Relaxed point defects in InAl6Sb7 (P63)

Each is one defect in a periodic cell, named by the atoms that it adds and removes. Nearby atoms may have rearranged, and its site needn't be the most stable one. Unless it was free, the lattice is the bulk crystal's, which may come from another functional.

One interstitial H atom (Al24HIn4Sb28, charge +1), loosely relaxed in r2SCAN+rVV10:
57
Lattice="11.5689 0 0 5.7845 10.019 0 0 0 14.4213" pbc="T T T"
Sb 3.855 5.615 2.528
Sb 4.894 0.754 2.618
Sb 12.476 2.364 2.643
Sb 8.48 3.882 2.619
Sb 7.413 8.11 2.647
Sb 14.88 9.658 2.646
Sb 11.582 6.684 2.799
H 5.128 4.465 2.952
Al 2.463 0.43 3.622
Al 10.028 1.949 3.595
Al 13.168 4.718 3.643
Al 9.082 6.27 3.625
Al 4.959 7.801 3.614
Al 12.467 9.05 3.606
In 6.14 2.941 3.78
Sb 2.473 0.443 6.287
Sb 9.957 1.947 6.27
Sb 13.289 4.69 6.287
Sb 8.963 6.194 6.276
Sb 4.926 7.683 6.279
Sb 12.444 9.201 6.261
Sb 5.783 3.34 6.501
Al 4.908 0.941 7.235
Al 12.414 2.357 7.205
Al 8.296 3.813 7.235
Al 4.117 5.322 7.186
In 11.554 6.714 7.209
Al 7.382 8.123 7.206
Al 14.884 9.62 7.194
Sb 4.927 0.855 9.892
Sb 12.446 2.382 9.875
Sb 8.397 3.86 9.893
Sb 4.072 5.365 9.852
Sb 7.417 8.114 9.876
Sb 14.895 9.62 9.865
Sb 11.581 6.716 10.015
Al 2.477 0.447 10.796
Al 9.992 1.936 10.794
In 5.796 3.36 10.822
Al 13.225 4.765 10.762
Al 9.092 6.253 10.804
Al 4.948 7.704 10.765
Al 12.461 9.09 10.799
Sb 13.267 4.7 13.426
Sb 4.928 7.708 13.443
Sb 2.468 0.451 13.474
Sb 9.959 1.951 13.471
Sb 8.966 6.21 13.467
Sb 12.448 9.202 13.461
Sb 5.773 3.36 13.653
Al 4.102 5.337 14.282
Al 4.913 0.964 14.377
Al 12.422 2.375 14.383
Al 8.278 3.819 14.375
In 11.557 6.714 14.4
Al 7.376 8.132 14.388
Al 14.886 9.628 14.386

One interstitial H atom (Al24HIn4Sb28, charge -1), loosely relaxed in r2SCAN+rVV10:
57
Lattice="11.5689 0 0 5.7845 10.019 0 0 0 14.4213" pbc="T T T"
In 11.561 6.696 0.004
Al 4.886 0.948 0.089
Al 8.281 3.787 0.096
Sb 12.502 2.557 2.492
Sb 7.388 8.005 2.626
Sb 14.843 9.521 2.61
Sb 4.642 0.794 2.74
Sb 8.544 3.612 2.749
Sb 4.111 5.29 2.651
Sb 11.562 6.728 2.819
In 5.853 3.225 3.505
Al 9.058 6.108 3.539
Al 4.926 7.633 3.533
Al 12.354 9.164 3.543
Al 13.261 4.831 3.576
Al 1.916 0.411 3.716
Al 10.411 1.511 3.71
H 11.71 0.328 4.228
Sb 13.293 4.683 6.246
Sb 8.964 6.206 6.22
Sb 4.925 7.67 6.229
Sb 12.457 9.2 6.225
Sb 2.475 0.461 6.324
Sb 9.965 1.945 6.309
Sb 5.78 3.345 6.354
Al 4.941 0.975 7.179
Al 12.415 2.367 7.237
Al 8.255 3.828 7.162
Al 4.142 5.292 7.155
In 11.558 6.71 7.166
Al 7.372 8.125 7.183
Al 14.895 9.601 7.189
Sb 4.92 0.856 9.846
Sb 8.371 3.838 9.834
Sb 4.081 5.334 9.826
Sb 12.441 2.387 9.908
Sb 7.408 8.085 9.868
Sb 14.883 9.58 9.872
Sb 11.564 6.705 9.995
Al 2.479 0.426 10.785
Al 9.963 1.922 10.779
Al 13.24 4.782 10.768
Al 9.081 6.208 10.81
Al 4.942 7.66 10.783
Al 12.428 9.087 10.807
In 5.797 3.334 10.85
Sb 13.31 4.722 13.419
Sb 2.479 0.426 13.458
Sb 9.927 1.937 13.451
Sb 8.966 6.155 13.479
Sb 4.918 7.644 13.457
Sb 12.413 9.201 13.473
Sb 5.789 3.318 13.672
Al 12.414 2.382 14.278
Al 4.132 5.279 14.415
Al 7.373 8.104 14.381
Al 14.879 9.59 14.366

One interstitial H atom (Al24HIn4Sb28, atomic moments summing to 0.5 μB), loosely relaxed in r2SCAN+rVV10:
57
Lattice="11.5689 0 0 5.7845 10.019 0 0 0 14.4213" pbc="T T T"
Al 4.902 0.946 0.071
Al 8.301 3.783 0.088
Sb 12.491 2.572 2.486
Sb 4.116 5.293 2.638
Sb 7.391 8.001 2.615
Sb 14.823 9.517 2.605
Sb 4.636 0.808 2.719
Sb 8.54 3.591 2.74
Sb 11.551 6.713 2.807
In 5.828 3.239 3.537
Al 13.252 4.839 3.598
Al 9.036 6.093 3.554
Al 4.908 7.646 3.55
Al 12.322 9.152 3.558
Al 1.852 0.408 3.74
Al 10.39 1.502 3.728
H 11.681 0.306 4.231
Sb 8.973 6.209 6.225
Sb 4.932 7.675 6.233
Sb 12.461 9.202 6.227
Sb 2.484 0.464 6.322
Sb 9.972 1.946 6.317
Sb 13.301 4.688 6.255
Sb 5.786 3.352 6.363
Al 4.955 0.975 7.187
Al 12.43 2.368 7.245
Al 8.273 3.832 7.169
Al 4.154 5.298 7.165
In 11.571 6.714 7.176
Al 7.386 8.124 7.188
Al 14.905 9.601 7.196
Sb 4.916 0.858 9.847
Sb 8.369 3.837 9.835
Sb 4.081 5.336 9.829
Sb 12.437 2.39 9.908
Sb 7.405 8.086 9.867
Sb 14.877 9.58 9.873
Sb 11.56 6.702 9.996
Al 2.471 0.429 10.777
Al 9.957 1.921 10.776
In 5.792 3.336 10.844
Al 13.236 4.784 10.763
Al 9.073 6.209 10.804
Al 4.937 7.665 10.779
Al 12.42 9.087 10.8
Sb 2.49 0.424 13.448
Sb 9.938 1.933 13.448
Sb 13.32 4.724 13.411
Sb 8.975 6.152 13.472
Sb 4.929 7.648 13.452
Sb 12.424 9.199 13.465
Sb 5.8 3.323 13.664
Al 12.435 2.381 14.267
Al 4.148 5.282 14.404
In 11.573 6.694 14.415
Al 7.391 8.099 14.371
Al 14.892 9.586 14.364
